Relaxed point defects in Cu2HgSnSe3S (Cm)

Each is one defect in a periodic cell, named by the atoms that it adds and removes. Nearby atoms may have rearranged, and its site needn't be the most stable one. Unless it was free, the lattice is the bulk crystal's, which may come from another functional.

One interstitial Be atom (BeCu12Hg6S6Se18Sn6, charge +2), loosely relaxed in r2SCAN:
49
Lattice="-4.0608 -8.1994 5.6756 4.0608 -8.1994 -5.6756 8.2161 -4.0997 5.6737" pbc="T T T"
S 4.096 -8.242 -4.54
Sn 2.2 -8.186 -3.006
Se 6.092 -10.303 -1.258
Se 1.97 -10.231 -1.327
Se 2.144 -6.245 -1.282
Cu 0.074 -1.938 -0.098
Cu 4.021 -14.167 -0.037
Be 2.445 -12.26 -0.003
Cu 4.003 -10.405 -0.012
Cu 8.159 -10.145 -0.001
Cu 0.059 -6.252 -0.046
Cu 4.143 -6.01 0.099
Se 0.432 -12.306 1.004
Se 4.187 -16.349 1.14
Se 8.355 -12.319 1.091
Se 4.123 -8.225 1.126
Se 0.153 -4.092 1.097
S -0.021 -8.17 1.154
S 8.075 -8.226 1.189
S 4.036 -4.089 1.247
S 4.059 -12.296 1.282
Sn 6.119 -8.198 2.735
Hg 2.087 -16.428 2.752
Sn 6.193 -16.399 2.757
Hg 2.016 -8.17 2.769
Sn 2.11 -4.088 2.788
Sn 2.148 -12.296 2.958
Hg 6.598 -12.305 3.007
Hg 9.799 -8.213 3
Se -2.069 -6.18 4.343
Se 6.144 -18.38 4.395
Se 6.105 -14.439 4.433
Se -1.891 -10.174 4.375
Se 6.162 -10.156 4.42
Se 6.183 -6.221 4.378
Se 2.057 -6.077 4.415
Se 2.076 -14.353 4.454
Se 2.077 -10.245 4.46
Cu 8.156 -18.634 5.67
Cu 8.137 -14.188 5.691
Cu 4.129 -10.135 5.712
Cu 4.129 -6.285 5.662
Cu 4.091 -14.459 5.766
Cu 0.083 -10.355 5.799
Se 4.22 -12.292 6.832
S 4.033 -8.192 6.851
Hg 6.177 -8.215 8.21
Hg 2.083 -12.297 8.444
Sn 6.281 -12.32 8.357

One interstitial Be atom (BeCu12Hg6S6Se18Sn6), loosely relaxed in r2SCAN:
49
Lattice="-4.0608 -8.1994 5.6756 4.0608 -8.1994 -5.6756 8.2161 -4.0997 5.6737" pbc="T T T"
S 3.953 -8.259 -4.421
Se 6.008 -10.349 -1.283
Se 2.088 -6.178 -1.331
Se 1.964 -10.127 -1.186
Cu 8.013 -10.152 0
Cu 0.117 -6.244 0.025
Cu 4.083 -6.015 0.041
Cu -0.061 -14.514 0.106
Cu 4.085 -14.293 0.116
Cu 4.028 -10.372 0.075
Se 8.208 -12.344 1.127
Se 4.113 -8.194 1.148
Se 0.072 -12.289 1.162
S 3.958 -12.305 1.214
S -0.089 -8.154 1.244
S 8.069 -8.219 1.159
S 4.011 -4.096 1.196
Se 0.066 -4.037 1.174
Se 4.161 -16.418 1.256
Hg 6.061 -12.899 2.553
Hg 2.039 -16.426 2.73
Sn 6.167 -8.108 2.681
Sn 6.433 -16.49 2.759
Sn 2.054 -12.307 2.805
Sn 10.227 -12.314 2.755
Hg 1.986 -8.224 2.79
Sn 2.15 -4.177 2.82
Hg 10.086 -16.373 3.015
Se 6.373 -10.306 4.097
Se 6.296 -6.045 4.173
Se 2.021 -14.314 4.398
Se 2.11 -10.306 4.444
Se -1.954 -10.196 4.381
Se 6.055 -14.474 4.546
Se -2.056 -6.237 4.495
Se 2.081 -6.154 4.482
Se 6.06 -18.425 4.586
Cu 4.296 -10.227 5.492
Cu 4.289 -6.172 5.49
Cu 8.247 -5.981 5.586
Cu 4 -14.458 5.74
Cu 8.111 -14.179 5.721
Cu 0.075 -10.329 5.775
Be 6.418 -9.086 5.891
S 4.763 -8.193 6.442
Se 4.224 -12.269 6.787
Hg 6.085 -16.35 8.373
Hg 2.084 -11.978 8.356
Sn 6.186 -12.277 8.464

One interstitial Be atom (BeCu12Hg6S6Se18Sn6, charge +1, atomic moments summing to 0.7 μB), loosely relaxed in r2SCAN:
49
Lattice="-4.0608 -8.1994 5.6756 4.0608 -8.1994 -5.6756 8.2161 -4.0997 5.6737" pbc="T T T"
S 4.079 -8.2 -4.63
Sn 2.175 -8.25 -3.014
Hg 6.017 -8.221 -2.942
Se 2.035 -10.425 -1.326
Se 6.076 -10.297 -1.27
Se 2.138 -6.224 -1.33
Cu 8.166 -10.111 -0.06
Cu 0.075 -6.286 -0.089
Cu 3.99 -14.2 -0.006
Cu 4.037 -10.429 0.04
Cu 0.019 -10.149 -0.023
Be 2.271 -12.299 0.071
Cu 4.095 -6.021 0.075
Se 8.304 -12.278 1.023
Se 0.175 -4.092 1.018
S -0.028 -8.203 1.102
Se 4.107 -8.238 1.138
Se 4.129 -16.367 1.161
Se 0.28 -12.319 1.178
S 8.073 -8.215 1.163
S 3.944 -12.331 1.322
S 4.02 -4.101 1.251
Sn 6.169 -16.37 2.736
Sn -1.928 -8.195 2.694
Hg 1.965 -8.168 2.746
Sn 6.128 -8.2 2.723
Sn 2.076 -4.082 2.773
Hg 6.584 -12.296 2.946
Hg 9.856 -8.223 2.934
Sn 2.088 -12.311 3.035
Se -1.91 -10.181 4.342
Se -2.045 -6.068 4.284
Se 6.166 -18.35 4.372
Se 6.15 -14.42 4.425
Se 6.162 -10.161 4.406
Se 6.158 -6.21 4.351
Se 2.005 -6.077 4.394
Se 2.07 -14.386 4.494
Se 2.065 -10.225 4.481
Cu 8.27 -6.017 5.53
Cu 8.222 -18.552 5.626
Cu 4.091 -6.237 5.617
Cu 4.128 -14.45 5.747
Cu 4.137 -10.135 5.712
Cu 0.044 -10.367 5.783
Se 4.219 -12.292 6.818
S 3.987 -8.159 6.795
Hg 6.174 -8.19 8.063
Hg 2.076 -12.27 8.421
